Relaxed point defects in Ta3Ge (P42/n)

Each is one defect in a periodic cell, named by the atoms that it adds and removes. Nearby atoms may have rearranged, and its site needn't be the most stable one. Unless it was free, the lattice is the bulk crystal's, which may come from another functional.

One interstitial Ni atom (Ge16NiTa48), relaxed in LDA with the lattice free:
65
Lattice="-0.0048 -0.0393 10.3834 10.2068 0.0046 5.187 0.0218 10.1173 5.1526" pbc="T T T"
Ta 2.734 1.047 2.481
Ge 0.445 2.202 2.818
Ta 5.538 0.651 3.977
Ge 2.287 4.567 5.015
Ge 2.885 0.381 5.054
Ta 1.064 2.316 5.383
Ta 4.089 2.672 5.353
Ta 1.684 8.602 6.238
Ta 3.445 6.584 6.267
Ta 0.425 5.651 6.441
Ta 9.583 0.371 6.591
Ta 5.742 4.682 6.581
Ta 6.743 1.736 6.684
Ta 8.697 3.416 6.682
Ta 2.685 1.015 7.65
Ta 2.417 4.027 7.625
Ge 5.598 7.3 7.575
Ge 0.474 2.249 7.985
Ge 4.652 2.791 7.963
Ta 7.839 6.069 7.974
Ta 3.423 8.554 8.452
Ta 1.561 6.72 8.95
Ta 0.639 9.735 9.02
Ta 4.46 5.469 9.055
Ta 5.527 0.641 9.209
Ta 9.857 4.426 9.18
Ta 8.522 1.546 9.302
Ta 6.793 3.553 9.264
Ge 2.859 0.481 10.221
Ge 2.196 4.506 10.178
Ta 6.298 7.374 10.172
Ta 9.224 7.764 10.249
Ge 7.422 9.672 10.532
Ta 1 2.286 10.574
Ta 4.09 2.745 10.555
Ge 8.025 5.503 10.594
Ni 3.924 7.952 10.572
Ta 1.659 8.543 11.541
Ta 0.355 5.616 11.634
Ta 4.928 9.775 11.702
Ta 9.574 0.371 11.79
Ta 5.827 4.634 11.785
Ta 3.277 6.179 11.795
Ta 6.675 1.651 11.877
Ta 8.674 3.364 11.873
Ge 5.555 7.305 12.743
Ge 9.777 7.861 12.806
Ta 2.346 3.893 12.854
Ta 7.517 9.096 13.108
Ge 4.658 2.784 13.171
Ta 7.835 6.093 13.152
Ta 1.55 6.686 14.118
Ta 3.575 8.421 14.126
Ta 4.548 5.392 14.249
Ta 0.653 9.714 14.183
Ta 9.815 4.427 14.367
Ta 8.531 1.51 14.451
Ta 6.803 3.495 14.471
Ta 6.166 7.414 15.38
Ta 9.225 7.723 15.413
Ge 7.431 9.627 15.721
Ge 7.94 5.511 15.763
Ta 4.783 9.507 16.713
Ge 9.73 7.833 18.012
Ta 7.498 9.074 18.311
